Relaxed point defects in AgP2 (P21/c)

Each is one defect in a periodic cell, named by the atoms that it adds and removes. Nearby atoms may have rearranged, and its site needn't be the most stable one. Unless it was free, the lattice is the bulk crystal's, which may come from another functional.

One Ag vacancy (Ag47P96, charge -1), relaxed in r2SCAN:
143
Lattice="-0.0049 0 14.3993 -9.3163 10.1662 -7.1987 -9.3163 -10.1662 -7.1987" pbc="T T T"
P -17.573 -1.149 -12.9
P -16.278 -2.06 -11.423
Ag -15.195 -0.246 -10.11
P -12.881 -1.374 -9.367
P -12.88 3.701 -9.358
P -16.675 1.172 -8.676
Ag -14.342 -2.778 -7.901
Ag -14.361 2.271 -7.926
P -11.618 -5.553 -7.819
P -17.833 -0.486 -7.817
P -11.614 -0.48 -7.815
P -11.616 4.608 -7.809
P -13.237 -4.596 -6.598
P -13.235 0.477 -6.599
P -13.237 5.56 -6.589
Ag -10.521 -7.358 -6.508
Ag -10.51 -2.298 -6.512
Ag -10.508 2.789 -6.512
Ag -10.485 7.886 -6.492
P -8.232 -6.249 -5.759
P -14.435 -1.163 -5.763
P -8.212 -1.164 -5.769
P -14.446 3.914 -5.771
P -8.219 3.919 -5.764
P -11.965 -3.709 -5.045
P -11.969 1.376 -5.049
P -11.964 6.466 -5.047
Ag -9.674 -4.822 -4.297
Ag -15.888 0.25 -4.298
Ag -9.674 0.249 -4.304
Ag -9.667 5.353 -4.305
P -7.012 -7.188 -4.193
P -13.164 -2.068 -4.218
P -6.952 -2.069 -4.216
P -13.175 3.017 -4.222
P -6.954 3.013 -4.218
P -8.68 -8.177 -3.041
P -14.78 -3.017 -2.988
P -8.57 -3.017 -2.99
P -14.786 2.065 -2.991
P -8.576 2.064 -2.996
P -8.583 7.174 -2.99
Ag -12.055 -5.356 -2.902
Ag -5.875 -5.378 -2.919
Ag -18.277 -0.256 -2.902
Ag -12.066 -0.253 -2.911
Ag -5.851 -0.258 -2.908
Ag -12.064 4.831 -2.921
Ag -5.859 4.834 -2.914
P -9.771 -6.464 -2.172
P -15.982 -1.376 -2.164
P -9.777 -1.38 -2.161
P -3.559 -1.37 -2.151
P -9.779 3.706 -2.165
P -3.562 3.71 -2.17
P -9.797 8.786 -2.146
P -13.509 -3.923 -1.447
P -7.298 -3.92 -1.446
P -13.519 1.16 -1.444
P -7.309 1.162 -1.449
P -7.314 6.25 -1.449
Ag -11.221 -7.882 -0.711
Ag -11.229 -2.794 -0.693
Ag -5.017 -2.781 -0.686
Ag -11.231 2.292 -0.696
Ag -5.019 2.299 -0.701
Ag -11.203 7.36 -0.681
P -8.509 -5.56 -0.624
P -14.727 -0.477 -0.61
P -8.512 -0.476 -0.615
P -2.295 -0.471 -0.596
P -8.514 4.609 -0.617
P -10.123 -4.611 0.605
P -16.369 0.435 0.629
P -10.13 0.475 0.609
P -3.909 0.503 0.62
P -10.133 5.548 0.622
Ag -7.423 -7.388 0.665
Ag -13.629 -2.295 0.689
Ag -7.407 -2.282 0.697
Ag -13.631 2.778 0.692
Ag -7.418 2.788 0.683
Ag -7.42 7.871 0.693
P -11.329 -6.251 1.434
P -11.337 -1.161 1.438
P -5.1 -1.151 1.441
P -11.337 3.911 1.449
P -5.141 3.941 1.426
P -8.859 -8.793 2.152
P -15.065 -3.716 2.162
P -8.859 -3.704 2.153
P -15.096 1.377 2.153
P -8.86 1.371 2.157
P -2.635 1.41 2.173
P -8.866 6.453 2.165
Ag -12.785 -4.828 2.892
Ag -6.556 -4.817 2.905
Ag -6.567 0.248 2.904
Ag -12.804 0.259 2.902
Ag -12.788 5.337 2.921
Ag -6.581 5.345 2.91
P -10.059 -7.15 2.982
P -10.066 -2.065 2.983
P -3.815 -2.035 2.989
P -10.063 3.01 2.991
P -3.87 3.031 2.964
P -10.065 8.099 2.992
P -11.683 -3.017 4.206
P -5.441 -3.003 4.2
Ag -2.539 -0.183 4.157
P -11.681 2.059 4.214
P -5.458 2.064 4.204
P -11.678 7.151 4.225
Ag -8.952 -5.333 4.287
Ag -8.956 -0.262 4.292
Ag -8.968 4.824 4.307
P -6.67 -6.46 5.041
P -6.661 -1.382 5.039
P -6.664 3.706 5.037
P -4.158 1.131 5.705
P -10.412 -3.917 5.752
P -4.19 -3.919 5.755
P -10.409 1.158 5.758
P -10.407 6.249 5.774
Ag -8.116 -7.885 6.521
Ag -8.114 -2.794 6.506
Ag -8.116 2.292 6.503
P -5.399 -5.559 6.584
P -5.376 -0.475 6.569
P -5.394 4.601 6.583
Ag -8.088 7.418 6.561
P -7.024 -4.616 7.813
P -7.005 0.471 7.795
P -0.812 0.469 7.808
P -7.01 5.556 7.811
Ag -4.298 -2.304 7.889
Ag -4.298 2.762 7.862
P -2.018 -1.169 8.644
P -5.757 -3.715 9.359
P -5.752 1.373 9.35
Ag -3.464 0.254 10.106
P -2.361 2.067 11.408
P -1.097 1.166 12.961
